Relaxed structures: C2/m NbSb2(20-1) on I41/a CaMoO4(001)

4 cells of NbSb2(20-1) on 4 of CaMoO4(001), with [010] along [110]; the film is strained by +0.9% and +0.7% in the plane and −0.3% along its normal. The learned potential PET-MAD placed the film on the substrate, for up to three pairs of terminations. DFT then relaxed up to 6 Å on each side of the interface, with the rest of the substrate held and the rest of the film rigid, and the same atoms of each slab alone.

The interface (28 Ca, 28 Mo, 24 Nb, 112 O and 48 Sb atoms), relaxed in r2SCAN+rVV10:
240
Lattice="5.2092 5.2092 0 -10.4184 10.4184 0 0 0 48" pbc="T T F"
O -0.882 1.164 7.096
O 0.876 4.057 7.094
O -6.091 6.373 7.096
O -0.882 6.373 7.096
O -4.334 9.266 7.094
O 0.876 9.266 7.094
O -6.091 11.582 7.096
O -4.334 14.475 7.094
Mo -0.004 0.004 8.069
Ca 2.602 2.605 8.122
Mo -5.213 5.213 8.069
Mo -0.004 5.213 8.069
Ca -2.607 7.814 8.122
Ca 2.602 7.814 8.122
Mo -5.213 10.422 8.069
Ca -2.607 13.023 8.122
O -1.286 4.317 8.972
O 3.923 4.317 8.972
O -3.926 6.103 8.973
O 1.283 6.103 8.973
O -6.495 9.527 8.972
O -1.286 9.527 8.972
O -9.135 11.312 8.973
O -3.926 11.312 8.973
O -1.254 1.758 9.908
O 1.255 3.451 9.911
O -6.463 6.967 9.908
O -1.254 6.967 9.908
O -3.954 8.66 9.911
O 1.255 8.66 9.911
O -6.463 12.176 9.908
O -3.954 13.869 9.911
Ca -2.606 5.21 10.846
Ca 2.603 5.21 10.846
Ca -7.816 10.419 10.846
Ca -2.606 10.419 10.846
Mo 0 2.604 10.85
Mo -5.209 7.814 10.85
Mo 0 7.814 10.85
Mo -5.209 13.023 10.85
O 0.802 1.357 11.822
O -0.803 3.852 11.822
O -4.407 6.566 11.822
O 0.802 6.566 11.822
O -6.012 9.061 11.822
O -0.803 9.061 11.822
O -4.407 11.775 11.822
O -6.012 14.27 11.822
O -3.404 3.866 12.731
O 1.805 3.866 12.731
O -1.805 6.552 12.731
O 3.404 6.552 12.731
O -8.613 9.076 12.731
O -3.404 9.076 12.731
O -7.015 11.761 12.731
O -1.805 11.761 12.731
Ca 0 0 13.699
Mo -2.605 2.605 13.699
Mo 2.605 2.605 13.699
Ca -5.209 5.209 13.699
Ca 0 5.209 13.699
Mo -7.814 7.814 13.699
Mo -2.605 7.814 13.699
Ca -5.209 10.418 13.699
O 1.343 1.805 14.667
O -1.343 3.404 14.667
O -3.866 7.015 14.667
O 1.343 7.015 14.667
O -6.552 8.613 14.667
O -1.343 8.613 14.667
O -3.866 12.224 14.667
O -6.552 13.822 14.667
O -3.866 4.41 15.557
O 1.343 4.41 15.557
O -1.343 6.008 15.557
O 3.866 6.008 15.557
O -9.076 9.619 15.557
O -3.866 9.619 15.557
O -6.552 11.217 15.557
O -1.343 11.217 15.557
Ca 0 2.605 16.525
Mo -2.605 5.209 16.525
Mo 2.605 5.209 16.525
Ca -5.209 7.814 16.525
Ca 0 7.814 16.525
Mo -7.814 10.418 16.525
Mo -2.605 10.418 16.525
Ca -5.209 13.023 16.525
O -1.805 3.947 17.493
O 3.404 3.947 17.493
O -3.404 6.471 17.493
O 1.805 6.471 17.493
O -7.015 9.156 17.493
O -1.805 9.156 17.493
O -8.613 11.68 17.493
O -3.404 11.68 17.493
O -0.799 1.262 18.384
O 0.799 3.947 18.384
O -6.008 6.471 18.384
O -0.799 6.471 18.384
O -4.41 9.156 18.384
O 0.799 9.156 18.384
O -6.008 11.68 18.384
O -4.41 14.366 18.384
Mo 0 0 19.352
Ca -2.605 2.605 19.352
Ca 2.605 2.605 19.352
Mo -5.209 5.209 19.352
Mo 0 5.209 19.352
Ca -7.814 7.814 19.352
Ca -2.605 7.814 19.352
Mo -5.209 10.418 19.352
O -1.262 4.41 20.319
O 3.947 4.41 20.319
O -3.947 6.008 20.319
O 1.262 6.008 20.319
O -6.471 9.619 20.319
O -1.262 9.619 20.319
O -9.156 11.217 20.319
O -3.947 11.217 20.319
O -1.255 1.832 21.25
O 1.249 3.43 21.176
O -6.476 7.008 21.229
O -1.226 7.008 21.154
O -3.949 8.623 21.214
O 1.228 8.628 21.21
O -6.443 12.207 21.17
O -3.971 13.811 21.228
Mo 0.017 2.651 22.184
Ca -2.621 5.173 22.165
Ca 2.639 5.259 22.159
Mo -5.207 7.815 22.172
Mo -0.018 7.81 22.172
Ca -7.836 10.374 22.176
Ca -2.599 10.439 22.205
Mo -5.223 12.994 22.185
O 0.823 1.367 23.12
O -4.393 6.56 23.128
O 0.914 6.608 23.098
O -6.043 9.043 23.146
O -0.836 9.082 23.131
O -4.325 11.774 23.132
O -6.038 14.291 23.109
O -0.843 3.873 23.155
O -1.636 6.532 23.794
O -6.863 11.734 23.842
O 1.727 3.93 23.882
O -3.446 9.12 24.06
O -3.477 3.91 24.155
O -8.674 9.098 24.159
O 3.462 6.669 24.328
O -1.768 11.792 24.251
Mo -7.754 13.044 24.73
Mo -2.547 7.731 24.787
Ca 0.188 5.345 24.857
Ca -5.274 10.339 24.897
Ca 0.002 0.061 25.005
Ca -0.064 10.38 25.028
Mo -2.829 12.939 25.136
Mo -2.421 2.894 25.179
O 1.573 1.723 25.748
O -3.657 6.783 25.728
O -6.601 13.864 25.738
O -1.256 3.993 25.926
O -1.296 8.371 25.866
O -4.151 12.063 25.885
O -7.155 8.561 26.448
O 1.783 7.429 26.485
Sb 1.883 4.569 27.999
Sb -4.469 8.608 28.04
Sb -1.851 11.051 28.03
Sb -0.591 1.89 28.068
Sb -3.609 4.954 28.133
Sb -7.4 11.487 28.23
Sb -4.852 14.097 28.166
Sb -1.008 7.53 28.341
Nb 1.824 7.355 28.827
Nb -7.253 8.646 28.832
Nb -0.819 4.697 28.934
Nb -4.636 11.29 28.976
Nb 1.289 2.668 30.081
Nb 3.851 5.27 30.093
Nb -5.21 6.631 30.078
Nb -2.583 9.197 30.102
Sb -2.457 6.346 30.637
Sb 0.256 9.047 30.607
Sb -8.943 10.269 30.575
Sb -6.316 12.914 30.627
Sb -1.498 2.815 31.007
Sb 1.099 5.445 30.992
Sb -5.374 9.384 31.009
Sb -2.749 11.988 31.015
Sb 1.167 2.811 33.021
Sb 3.771 5.415 33.021
Sb -5.345 6.717 33.021
Sb -2.74 9.322 33.021
Sb -1.793 5.761 33.344
Sb 0.812 8.366 33.344
Sb -8.304 9.668 33.344
Sb -5.699 12.273 33.344
Nb -1.611 2.983 33.974
Nb 0.994 5.588 33.974
Nb -5.517 9.495 33.974
Nb -2.913 12.099 33.974
Nb 0.483 0.893 35.119
Nb 3.087 3.498 35.119
Nb -3.424 7.405 35.119
Nb -0.819 10.009 35.119
Sb -3.246 4.625 35.751
Sb -0.641 7.229 35.751
Sb -7.153 11.136 35.751
Sb -4.548 13.741 35.751
Sb 0.306 3.669 36.071
Sb 2.91 6.274 36.071
Sb -6.206 7.576 36.071
Sb -3.601 10.181 36.071
Sb 0.351 1.02 38.043
Sb 2.956 3.624 38.043
Sb -3.555 7.531 38.043
Sb -0.951 10.136 38.043
Sb -2.601 3.974 38.432
Sb 0.003 6.578 38.432
Sb -6.508 10.485 38.432
Sb -3.904 13.09 38.432
Nb 0.18 3.796 38.975
Nb 2.785 6.4 38.975
Nb -6.331 7.702 38.975
Nb -3.727 10.307 38.975
Nb -4.253 5.625 40.061
Nb -1.648 8.229 40.061
Nb -8.16 12.136 40.061
Nb -5.555 14.741 40.061
Sb -1.46 5.441 40.874
Sb 1.145 8.045 40.874
Sb -7.971 9.348 40.874
Sb -5.367 11.952 40.874
Sb -0.466 1.833 41.108
Sb 2.139 4.438 41.108
Sb -4.373 8.345 41.108
Sb -1.768 10.95 41.108

The strained slab of C2/m NbSb2(20-1) alone (24 Nb and 48 Sb atoms), relaxed in r2SCAN+rVV10:
72
Lattice="5.2092 5.2092 0 -10.4184 10.4184 0 0 0 26.88" pbc="T T F"
Sb -0.662 2.043 6.913
Sb 1.942 4.648 6.913
Sb -4.569 8.555 6.913
Sb -1.965 11.159 6.913
Sb -3.555 4.936 7.043
Sb -0.951 7.54 7.043
Sb -7.462 11.447 7.043
Sb -4.857 14.052 7.043
Nb -0.774 4.759 7.88
Nb 1.83 7.364 7.879
Nb -7.286 8.666 7.879
Nb -4.681 11.271 7.879
Nb 1.272 2.713 8.98
Nb 3.877 5.317 8.98
Nb -5.239 6.62 8.98
Nb -2.635 9.224 8.98
Sb -2.438 6.423 9.483
Sb 0.167 9.027 9.483
Sb -8.949 10.33 9.483
Sb -6.345 12.934 9.483
Sb -1.484 2.865 9.934
Sb 1.121 5.469 9.934
Sb -5.391 9.376 9.934
Sb -2.786 11.981 9.934
Sb 1.148 2.837 11.922
Sb 3.753 5.442 11.922
Sb -5.363 6.744 11.922
Sb -2.759 9.349 11.922
Sb -1.811 5.788 12.245
Sb 0.794 8.393 12.245
Sb -8.322 9.695 12.245
Sb -5.718 12.3 12.245
Nb -1.629 3.01 12.874
Nb 0.976 5.615 12.874
Nb -5.536 9.521 12.874
Nb -2.931 12.126 12.874
Nb 0.465 0.92 14.02
Nb 3.069 3.525 14.02
Nb -3.442 7.431 14.02
Nb -0.838 10.036 14.02
Sb -3.264 4.651 14.652
Sb -0.66 7.256 14.652
Sb -7.171 11.163 14.652
Sb -4.567 13.767 14.652
Sb 0.287 3.696 14.972
Sb 2.892 6.301 14.972
Sb -6.224 7.603 14.972
Sb -3.619 10.207 14.972
Sb 0.333 1.046 16.944
Sb 2.938 3.651 16.944
Sb -3.574 7.558 16.944
Sb -0.969 10.162 16.944
Sb -2.62 4 17.333
Sb -0.015 6.605 17.333
Sb -6.526 10.512 17.333
Sb -3.922 13.117 17.333
Nb 0.162 3.822 17.875
Nb 2.767 6.427 17.875
Nb -6.349 7.729 17.875
Nb -3.745 10.334 17.875
Nb -4.271 5.652 18.962
Nb -1.667 8.256 18.962
Nb -8.178 12.163 18.962
Nb -5.574 14.768 18.962
Sb -1.478 5.468 19.775
Sb 1.126 8.072 19.775
Sb -7.99 9.374 19.775
Sb -5.385 11.979 19.775
Sb -0.484 1.86 20.009
Sb 2.12 4.465 20.009
Sb -4.391 8.372 20.009
Sb -1.787 10.976 20.009
